Relaxed surfaces of Sc3CrC3 (Cmcm)

Miller indices refer to the conventional cell with roughly a = 8.1 Å, b = 9.6 Å, c = 4.7 Å. A slab's termination, or an adsorbate's site, needn't be the most stable one. Unless it was free, the lattice is the bulk crystal's, which may come from another functional.

A (010) slab (18 C, 6 Cr and 18 Sc atoms), relaxed in PBEsol:
42
Lattice="4.6611 0 0 0 8.1487 0 0 0 27.1596" pbc="T T F"
Sc 1.165 0 7.376
C 3.496 0 7.6
C 1.165 2.336 7.584
C 1.165 5.813 7.584
Sc 3.496 2.238 7.69
Sc 3.496 5.91 7.69
Cr 1.165 4.074 8.194
Cr 3.496 0 9.379
C 3.496 1.736 9.987
Sc 1.165 1.787 10.049
C 1.165 4.074 9.994
Sc 1.165 6.362 10.049
C 3.496 6.412 9.987
Sc 3.496 4.074 10.149
Sc 1.165 4.074 12.235
Sc 3.496 1.797 12.33
Sc 3.496 6.352 12.33
C 1.165 1.715 12.357
C 3.496 4.074 12.375
C 1.165 6.433 12.357
Cr 1.165 0 12.986
Cr 3.496 4.074 14.174
C 1.165 0 14.785
Sc 1.165 2.277 14.83
C 3.496 2.359 14.802
C 3.496 5.79 14.802
Sc 1.165 5.871 14.83
Sc 3.496 0 14.924
Sc 1.165 0 17.011
Sc 3.496 2.288 17.11
Sc 3.496 5.861 17.11
C 3.496 0 17.165
C 1.165 2.338 17.173
C 1.165 5.811 17.173
Cr 1.165 4.074 17.781
Cr 3.496 0 18.966
Sc 1.165 1.836 19.47
Sc 1.165 6.313 19.47
C 3.496 1.739 19.575
C 1.165 4.074 19.56
C 3.496 6.41 19.575
Sc 3.496 4.074 19.784

A (001) slab (18 C, 6 Cr and 18 Sc atoms), relaxed in PBEsol:
42
Lattice="6.2885 0 0 -1.0089 6.207 0 0 0 26.5528" pbc="T T F"
C 0.606 2.535 7.397
C 2.875 5.203 7.397
Sc 5.543 0.634 7.489
Cr 1.285 4.256 7.48
C -0.081 5.417 7.488
Sc 2.318 0.964 7.571
Sc 4.7 3.764 7.571
C 5.398 0.757 9.746
Cr 4.024 1.926 9.74
C 2.426 1.018 9.768
Sc 0.619 2.489 9.771
C 4.664 3.649 9.768
Sc 2.923 5.196 9.771
Sc -0.186 5.507 9.815
Sc 5.484 0.685 12.102
Sc 2.353 0.998 12.121
C 0.634 2.555 12.098
Sc 4.672 3.725 12.121
Cr 1.264 4.274 12.141
C 2.859 5.172 12.098
C -0.105 5.438 12.124
C 5.385 0.769 14.429
Cr 4.016 1.933 14.412
Sc 0.608 2.483 14.432
Sc 2.927 5.209 14.432
C 2.42 1.035 14.454
C 4.646 3.652 14.454
Sc -0.204 5.522 14.451
Sc 5.466 0.7 16.737
Sc 2.357 1.011 16.782
C 0.615 2.558 16.785
Sc 4.66 3.719 16.782
Cr 1.255 4.281 16.812
C 2.853 5.189 16.785
C -0.118 5.45 16.807
Sc 0.579 2.443 18.982
Sc 2.961 5.243 18.982
C 5.36 0.79 19.065
Cr 3.995 1.951 19.073
Sc -0.263 5.573 19.064
C 2.405 1.004 19.156
C 4.674 3.672 19.156
